Relaxed crystal structures

Hf2TiN2 (R-3m), relaxed in r2SCAN:
{"group": "R-3m", "cell": {"a": 3.149, "c": 22.663}, "sites": [["Ti", "3a", 0, 0, 0], ["Hf", "6c", 0, 0, 0.2234], ["N", "6c", 0, 0, 0.3862]]}

Hf2TiN2 (P63mc), relaxed in r2SCAN:
{"group": "P6_3mc", "cell": {"a": 3.13, "c": 15.257}, "sites": [["Hf", "2a", 0, 0, 0], ["Ti", "2b", "1/3", "2/3", 0.1668], ["Hf", "2b", "1/3", "2/3", 0.83], ["N", "2b", "1/3", "2/3", 0.586], ["N", "2a", 0, 0, 0.2419]]}

YHf3Ir2 (Pmc21), relaxed in r2SCAN:
{"group": "Pmc2_1", "cell": {"a": 4.527, "b": 8.2, "c": 6.753}, "sites": [["Y", "2a", 0, 0.0719, 0], ["Hf", "2a", 0, 0.3343, 0.3645], ["Hf", "2b", 0.5, 0.1796, 0.6558], ["Hf", "2b", 0.5, 0.4253, 0.0203], ["Ir", "2a", 0, 0.3469, 0.7562], ["Ir", "2b", 0.5, 0.17, 0.2661]]}

YHf3Ir2 (Fd-3m), relaxed in r2SCAN:
{"group": "Fd-3m", "origin": 2, "cell": {"a": 12.62}, "sites": [["Y", "16d", 0.5, 0.5, 0.5], ["Hf", "48f", 0.3081, 0.125, 0.125], ["Ir", "32e", 0.2703, 0.2703, 0.2703]]}

Hf3GaN (Cmcm), relaxed in PBEsol:
{"group": "Cmcm", "cell": {"a": 3.315, "b": 11.161, "c": 8.668}, "sites": [["Hf", "4c", 0, 0.0486, 0.25], ["Hf", "8f", 0, 0.3716, 0.0471], ["Ga", "4c", 0, 0.7467, 0.25], ["N", "4a", 0, 0, 0]]}
